Relaxed surfaces of Ti7O3B4 (Immm)

Miller indices refer to the conventional cell with roughly a = 3.1 Å, b = 3.0 Å, c = 29.9 Å. A slab's termination, or an adsorbate's site, needn't be the most stable one. Unless it was free, the lattice is the bulk crystal's, which may come from another functional.

A (001) slab (4 B, 3 O and 7 Ti atoms), relaxed in RPBE:
14
Lattice="3.0349 0 0 0 3.1845 0 0 0 27.9453" pbc="T T F"
O 0 1.592 7.353
Ti 1.517 0 7.744
Ti 0 1.592 9.512
B 1.517 0 10.237
B 0 0 11.242
Ti 1.517 1.592 11.961
Ti 0 0 13.973
O 1.517 1.592 13.973
Ti 1.517 1.592 15.984
B 0 0 16.703
B 1.517 0 17.709
Ti 0 1.592 18.433
Ti 1.517 0 20.202
O 0 1.592 20.592

A (001) slab with H added as an adsorbate (16 B, 1 H, 12 O and 28 Ti atoms), relaxed in RPBE with the first 32 atoms held:
57
Lattice="0 6.3689 0 -6.0697 -3.1845 0 0 0 27.9453" pbc="T T F"
O -3.035 -1.592 6.103
O -3.035 1.592 6.103
O 0 1.592 6.103
O 0 4.777 6.103
Ti -4.552 0 6.494
Ti -1.517 0 6.494
Ti -4.552 3.184 6.494
Ti -1.517 3.184 6.494
Ti -3.035 -1.592 8.262
Ti -3.035 1.592 8.262
Ti 0 1.592 8.262
Ti 0 4.777 8.262
B -4.552 0 8.987
B -1.517 0 8.987
B -4.552 3.184 8.987
B -1.517 3.184 8.987
B -3.035 0 9.992
B 0 0 9.992
B -3.035 3.184 9.992
B 0 3.184 9.992
Ti -4.552 -1.592 10.711
Ti -4.552 1.592 10.711
Ti -1.517 1.592 10.711
Ti -1.517 4.777 10.711
O -4.552 -1.592 12.723
Ti -3.035 0 12.723
Ti 0 0 12.723
O -4.552 1.592 12.723
O -1.517 1.592 12.723
Ti -3.035 3.184 12.723
Ti 0 3.184 12.723
O -1.517 4.777 12.723
Ti -4.552 -1.591 14.731
Ti -4.552 1.591 14.731
Ti -1.517 1.592 14.737
Ti -1.517 4.777 14.737
B 0 0 15.446
B -3.035 3.184 15.446
B -3.035 0 15.455
B 0 3.184 15.455
B -4.552 3.184 16.431
B -4.552 0 16.466
B -1.517 0 16.471
B -1.518 3.184 16.471
Ti -6.063 -1.595 17.18
Ti -3.041 -1.595 17.18
Ti -6.063 1.595 17.18
Ti -3.041 1.595 17.18
Ti -4.552 0 18.968
Ti -1.508 0 18.966
Ti -1.526 3.184 18.966
Ti -4.552 3.184 19.165
O -3 -1.551 19.29
O -3 1.551 19.29
O -0.035 1.633 19.29
O -0.035 4.736 19.29
H -4.552 3.184 20.929

A (001) slab with H added as an adsorbate (16 B, 1 H, 12 O and 28 Ti atoms), relaxed in RPBE with the first 32 atoms held:
57
Lattice="0 6.3689 0 -6.0697 -3.1845 0 0 0 27.9453" pbc="T T F"
O -3.035 -1.592 6.103
O -3.035 1.592 6.103
O 0 1.592 6.103
O 0 4.777 6.103
Ti -4.552 0 6.494
Ti -1.517 0 6.494
Ti -4.552 3.184 6.494
Ti -1.517 3.184 6.494
Ti -3.035 -1.592 8.262
Ti -3.035 1.592 8.262
Ti 0 1.592 8.262
Ti 0 4.777 8.262
B -4.552 0 8.987
B -1.517 0 8.987
B -4.552 3.184 8.987
B -1.517 3.184 8.987
B -3.035 0 9.992
B 0 0 9.992
B -3.035 3.184 9.992
B 0 3.184 9.992
Ti -4.552 -1.592 10.711
Ti -4.552 1.592 10.711
Ti -1.517 1.592 10.711
Ti -1.517 4.777 10.711
O -4.552 -1.592 12.723
Ti -3.035 0 12.723
Ti 0 0 12.723
O -4.552 1.592 12.723
O -1.517 1.592 12.723
Ti -3.035 3.184 12.723
Ti 0 3.184 12.723
O -1.517 4.777 12.723
Ti -4.547 -1.588 14.735
Ti -4.547 1.588 14.735
Ti -1.523 1.596 14.735
Ti -1.523 4.772 14.735
B 0 0 15.437
B 0 3.184 15.45
B -3.034 0 15.459
B -3.036 3.184 15.459
B -1.519 0 16.447
B -4.551 3.184 16.447
B -4.548 0 16.477
B -1.522 3.184 16.477
Ti -3.035 -1.592 17.194
Ti -3.035 1.592 17.194
Ti 0 1.586 17.156
Ti 0 4.783 17.156
Ti -4.504 0 18.937
Ti -1.566 3.184 18.937
Ti -1.357 0 19.131
Ti -4.713 3.184 19.131
O 0 1.779 19.203
O 0 4.59 19.203
O -3.035 -1.592 19.32
O -3.035 1.592 19.32
H 0 0 20.635
